Relaxed structures: Fm-3m Ni(100) on I4/mmm Ca4Sb2O(001)

4 cells of Ni(100) on 1 of Ca4Sb2O(001), with [01-1] along [010]; the film is strained by −4.6% and −4.6% in the plane and +5.1% along its normal. The learned potential PET-MAD placed the film on the substrate, for up to three pairs of terminations. DFT then relaxed up to 6 Å on each side of the interface, with the rest of the substrate held and the rest of the film rigid, and the same atoms of each slab alone.

The interface (Ca12Ni28O3Sb6), relaxed in r2SCAN+rVV10:
49
Lattice="4.679 0 0 0 4.679 0 0 0 48" pbc="T T F"
Ca 0 0 6.862
Sb 2.336 2.341 7.098
O 0 4.677 9.331
Ca 0.001 2.338 9.388
Ca 2.338 4.676 9.387
Sb 2.339 2.339 11.655
Ca 0 0 12.077
Ca 2.339 2.339 14.831
Sb 0 0 15.253
Ca 2.339 0 17.517
Ca 0 2.339 17.517
O 2.339 2.339 17.517
Sb 0 0 19.781
Ca 2.339 2.339 20.203
Ca 0 0 22.957
Sb 2.339 2.339 23.38
O 0.001 4.678 25.486
Ca 0.001 2.338 25.571
Ca 2.34 4.678 25.571
Sb 2.342 2.336 27.96
Ca 0.002 4.676 28.015
Ni 1.183 1.169 30.254
Ni 3.506 1.169 30.255
Ni 1.183 3.492 30.253
Ni 3.506 3.492 30.254
Ni 0.005 4.67 31.974
Ni 0.005 2.33 32.057
Ni 2.345 2.33 32.08
Ni 2.345 4.67 32.057
Ni 1.173 1.158 33.861
Ni 3.517 1.158 33.861
Ni 1.173 3.502 33.861
Ni 3.517 3.502 33.861
Ni 0.005 2.33 35.683
Ni 2.345 2.33 35.683
Ni 0.005 4.669 35.683
Ni 2.345 4.669 35.683
Ni 1.175 1.16 37.506
Ni 3.515 1.16 37.506
Ni 1.175 3.5 37.506
Ni 3.515 3.5 37.506
Ni 0.005 2.33 39.328
Ni 2.345 2.33 39.328
Ni 0.005 4.669 39.328
Ni 2.345 4.669 39.328
Ni 1.175 1.16 41.151
Ni 3.515 1.16 41.151
Ni 1.175 3.5 41.151
Ni 3.515 3.5 41.151

The strained slab of Fm-3m Ni(100) alone (Ni28), relaxed in r2SCAN+rVV10:
28
Lattice="4.679 0 0 0 4.679 0 0 0 24" pbc="T T F"
Ni 1.176 1.159 6.573
Ni 3.515 1.159 6.573
Ni 1.176 3.498 6.573
Ni 3.515 3.498 6.573
Ni 0.006 2.329 8.348
Ni 2.346 2.329 8.348
Ni 0.006 4.668 8.348
Ni 2.346 4.668 8.348
Ni 1.176 1.159 10.178
Ni 3.515 1.159 10.178
Ni 1.176 3.498 10.178
Ni 3.515 3.498 10.178
Ni 0.006 2.329 12
Ni 2.346 2.329 12
Ni 0.006 4.668 12
Ni 2.346 4.668 12
Ni 1.176 1.159 13.823
Ni 3.515 1.159 13.823
Ni 1.176 3.498 13.823
Ni 3.515 3.498 13.823
Ni 0.006 2.329 15.646
Ni 2.346 2.329 15.646
Ni 0.006 4.668 15.646
Ni 2.346 4.668 15.646
Ni 1.176 1.159 17.468
Ni 3.515 1.159 17.468
Ni 1.176 3.498 17.468
Ni 3.515 3.498 17.468
